Relaxed structures: BaSrPtI

In BaSrPtI, every I atom was replaced by Cl or Br. Each began in the structure of BaSrPtI, and the atoms and the lattice relaxed within its symmetry.

BaSrPtI (P21/m), relaxed in r2SCAN:
{"group": "P2_1/m", "cell": {"a": 6.513, "b": 4.632, "c": 9.518, "beta": 99.43}, "sites": [["Ba", "2e", 0.3066, 0.75, 0.7358], ["I", "2e", 0.2309, 0.25, 0.4187], ["Pt", "2e", 0.3376, 0.25, 0.9557], ["Sr", "2e", 0.1837, 0.75, 0.1255]]}

BaSrPtI (P21/m), relaxed in r2SCAN+SOC:
{"group": "P2_1/m", "cell": {"a": 6.51, "b": 4.614, "c": 9.546, "beta": 99.44}, "sites": [["Ba", "2e", 0.3069, 0.75, 0.7355], ["I", "2e", 0.2306, 0.25, 0.4181], ["Pt", "2e", 0.3437, 0.25, 0.9575], ["Sr", "2e", 0.1821, 0.75, 0.1253]]}

BaSrPtI (P21/m), relaxed in HSEsol:
{"group": "P2_1/m", "cell": {"a": 6.422, "b": 4.578, "c": 9.408, "beta": 99.62}, "sites": [["Ba", "2e", 0.3068, 0.75, 0.7345], ["I", "2e", 0.2318, 0.25, 0.4222], ["Pt", "2e", 0.3469, 0.25, 0.9591], ["Sr", "2e", 0.1812, 0.75, 0.127]]}

BaSrPtCl (P21/m), relaxed in PBEsol:
{"group": "P2_1/m", "cell": {"a": 6.162, "b": 4.458, "c": 8.732, "beta": 99.9}, "sites": [["Ba", "2e", 0.2994, 0.75, 0.7042], ["Cl", "2e", 0.2296, 0.25, 0.4142], ["Pt", "2e", 0.3453, 0.25, 0.9518], ["Sr", "2e", 0.1794, 0.75, 0.1404]]}

BaSrPtCl (P21/m), relaxed in r2SCAN+SOC:
{"group": "P2_1/m", "cell": {"a": 6.265, "b": 4.507, "c": 8.855, "beta": 99.74}, "sites": [["Ba", "2e", 0.2974, 0.75, 0.7046], ["Cl", "2e", 0.2303, 0.25, 0.4119], ["Pt", "2e", 0.3439, 0.25, 0.9501], ["Sr", "2e", 0.1814, 0.75, 0.1383]]}

BaSrPtCl (P21/m), relaxed in HSE06:
{"group": "P2_1/m", "cell": {"a": 6.307, "b": 4.544, "c": 8.885, "beta": 99.87}, "sites": [["Ba", "2e", 0.2967, 0.75, 0.7064], ["Cl", "2e", 0.2313, 0.25, 0.414], ["Pt", "2e", 0.345, 0.25, 0.9507], ["Sr", "2e", 0.182, 0.75, 0.137]]}

BaSrPtBr (P21/m), relaxed in PBEsol:
{"group": "P2_1/m", "cell": {"a": 6.241, "b": 4.506, "c": 8.984, "beta": 99.8}, "sites": [["Ba", "2e", 0.3028, 0.75, 0.7169], ["Br", "2e", 0.2309, 0.25, 0.4191], ["Pt", "2e", 0.3454, 0.25, 0.9552], ["Sr", "2e", 0.1795, 0.75, 0.1353]]}

BaSrPtBr (P21/m), relaxed in r2SCAN+SOC:
{"group": "P2_1/m", "cell": {"a": 6.354, "b": 4.557, "c": 9.119, "beta": 99.6}, "sites": [["Ba", "2e", 0.3011, 0.75, 0.7175], ["Br", "2e", 0.231, 0.25, 0.4159], ["Pt", "2e", 0.3435, 0.25, 0.9534], ["Sr", "2e", 0.1816, 0.75, 0.133]]}

BaSrPtBr (P21/m), relaxed in HSEsol:
{"group": "P2_1/m", "cell": {"a": 6.288, "b": 4.529, "c": 8.998, "beta": 99.84}, "sites": [["Ba", "2e", 0.301, 0.75, 0.7174], ["Br", "2e", 0.2321, 0.25, 0.4191], ["Pt", "2e", 0.3461, 0.25, 0.955], ["Sr", "2e", 0.181, 0.75, 0.1341]]}

BaSrPtBr (P21/m), relaxed in HSE06:
{"group": "P2_1/m", "cell": {"a": 6.388, "b": 4.597, "c": 9.142, "beta": 99.72}, "sites": [["Ba", "2e", 0.3007, 0.75, 0.7187], ["Br", "2e", 0.2319, 0.25, 0.4172], ["Pt", "2e", 0.3447, 0.25, 0.9537], ["Sr", "2e", 0.1823, 0.75, 0.1319]]}

BaSrPtBr (P21/m), held on the lattice of BaSrPtI, relaxed in r2SCAN:
{"group": "P2_1/m", "cell": {"a": 6.512, "b": 4.633, "c": 9.517, "beta": 99.42}, "sites": [["Ba", "2e", 0.2987, 0.75, 0.7221], ["Br", "2e", 0.2315, 0.25, 0.406], ["Pt", "2e", 0.3406, 0.25, 0.9495], ["Sr", "2e", 0.1886, 0.75, 0.1251]]}

BaSrPtBr (P21/m), held on the lattice of BaSrPtI, relaxed in PBEsol:
{"group": "P2_1/m", "cell": {"a": 6.379, "b": 4.55, "c": 9.387, "beta": 99.66}, "sites": [["Ba", "2e", 0.3024, 0.75, 0.722], ["Br", "2e", 0.2301, 0.25, 0.409], ["Pt", "2e", 0.351, 0.25, 0.955], ["Sr", "2e", 0.1824, 0.75, 0.1284]]}

BaSrPtBr (P21/m), held on the lattice of BaSrPtI, relaxed in r2SCAN+SOC:
{"group": "P2_1/m", "cell": {"a": 6.51, "b": 4.614, "c": 9.546, "beta": 99.44}, "sites": [["Ba", "2e", 0.3009, 0.75, 0.723], ["Br", "2e", 0.23, 0.25, 0.405], ["Pt", "2e", 0.3494, 0.25, 0.9532], ["Sr", "2e", 0.1854, 0.75, 0.1259]]}

BaSrPtBr (P21/m), held on the lattice of BaSrPtI, relaxed in HSE06:
{"group": "P2_1/m", "cell": {"a": 6.526, "b": 4.653, "c": 9.56, "beta": 99.55}, "sites": [["Ba", "2e", 0.3014, 0.75, 0.725], ["Br", "2e", 0.23, 0.25, 0.4045], ["Pt", "2e", 0.3493, 0.25, 0.9531], ["Sr", "2e", 0.1859, 0.75, 0.1252]]}
